Relaxed structures from a DFT study of gaseous WCl5(OMe2); name: pentachloro(dimethyl ether)tungsten

They can include metastable forms and fragments. An ion may have rearranged or come apart. Learned potentials proposed many of the starting structures.

The neutral form of WCl5(OMe2) (2 C, 5 Cl, 6 H, 1 O and 1 W atoms, doublet), relaxed in ωB97X-D3(BJ):
15
pbc="F F F"
W 1.699 -0.13 -0.234
Cl 1.567 1.265 -2.076
Cl 1.695 -1.508 1.633
Cl 3.933 -0.237 -0.394
Cl 1.21 -1.917 -1.563
Cl 1.592 1.667 1.172
C -1.297 -1.048 0.507
O -0.516 -0.015 -0.118
C -1.229 1.231 -0.203
H -0.774 -1.998 0.365
H -2.282 -1.082 0.02
H -1.4 -0.833 1.582
H -2.177 1.054 -0.732
H -0.609 1.932 -0.769
H -1.415 1.618 0.811

The cation of WCl5(OMe2) (2 C, 5 Cl, 6 H, 1 O and 1 W atoms, charge +1, singlet), relaxed in ωB97X-D3(BJ):
15
pbc="F F F"
W 1.737 -0.165 -0.186
Cl 1.505 -1.193 1.804
Cl 1.479 0.908 -2.143
Cl 3.911 -0.326 -0.289
Cl 1.693 1.81 0.892
Cl 1.293 -2.111 -1.218
C -1.325 -1.029 0.465
O -0.468 -0.003 -0.107
C -1.179 1.26 -0.226
H -0.814 -1.992 0.381
H -2.258 -1.051 -0.112
H -1.521 -0.787 1.52
H -2.124 1.067 -0.751
H -0.564 1.949 -0.81
H -1.365 1.664 0.78

The anion of WCl5(OMe2) (2 C, 5 Cl, 6 H, 1 O and 1 W atoms, charge -1, triplet), relaxed in ωB97X-D3(BJ):
15
pbc="F F F"
W 0.743 -1.535 0.242
Cl -0.748 -2.024 -1.519
Cl 2.338 -0.813 -1.405
Cl 1.989 -0.449 1.921
Cl 1.713 -3.596 0.427
Cl -0.955 -2.068 1.853
C 0.527 1.627 -0.29
O -0.213 0.477 0.121
C -1.624 0.638 -0.025
H 0.454 1.747 -1.383
H 0.12 2.512 0.227
H 1.571 1.465 -0.007
H -1.936 1.534 0.538
H -2.098 -0.256 0.392
H -1.879 0.74 -1.092

The neutral form of WCl4(OMe2) (2 C, 4 Cl, 6 H, 1 O and 1 W atoms, triplet), relaxed in ωB97X-D3(BJ):
14
pbc="F F F"
W 0.443 1.702 0.528
Cl 1.145 3.619 1.556
Cl 1.745 1.95 -1.307
Cl 1.081 0.304 2.203
Cl -1.718 2.346 0.332
C 0.766 -1.184 -0.871
O -0.238 -0.249 -0.447
C -1.356 -0.939 0.134
H 1.178 -1.713 0.003
H 0.311 -1.902 -1.57
H 1.554 -0.62 -1.38
H -1.04 -1.459 1.052
H -1.747 -1.662 -0.598
H -2.124 -0.194 0.366

The cation of WCl4(OMe2) (2 C, 4 Cl, 6 H, 1 O and 1 W atoms, charge +1, doublet), relaxed in ωB97X-D3(BJ):
14
pbc="F F F"
W 0.419 1.635 0.595
Cl 1.186 3.46 1.594
Cl 1.628 0.27 1.852
Cl -1.708 2.087 0.975
Cl 0.997 2.271 -1.438
C 0.63 -0.988 -1.166
O -0.258 -0.213 -0.312
C -1.185 -1.095 0.383
H 1.255 -1.637 -0.535
H 0.012 -1.586 -1.849
H 1.249 -0.29 -1.736
H -0.618 -1.728 1.083
H -1.7 -1.709 -0.367
H -1.908 -0.476 0.92

The anion of WCl4(OMe2) (2 C, 4 Cl, 6 H, 1 O and 1 W atoms, charge -1, quartet), relaxed in ωB97X-D3(BJ):
14
pbc="F F F"
W 0.521 1.725 0.455
Cl 1.213 3.908 0.939
Cl -1.607 2.565 -0.309
Cl 2.824 1.011 0.344
Cl -0.056 0.517 2.391
C 0.816 -1.373 -0.476
O -0.089 -0.27 -0.563
C -1.439 -0.712 -0.386
H 0.843 -1.755 0.558
H 0.481 -2.165 -1.168
H 1.811 -1.009 -0.75
H -1.557 -1.165 0.611
H -1.679 -1.446 -1.175
H -2.083 0.169 -0.471
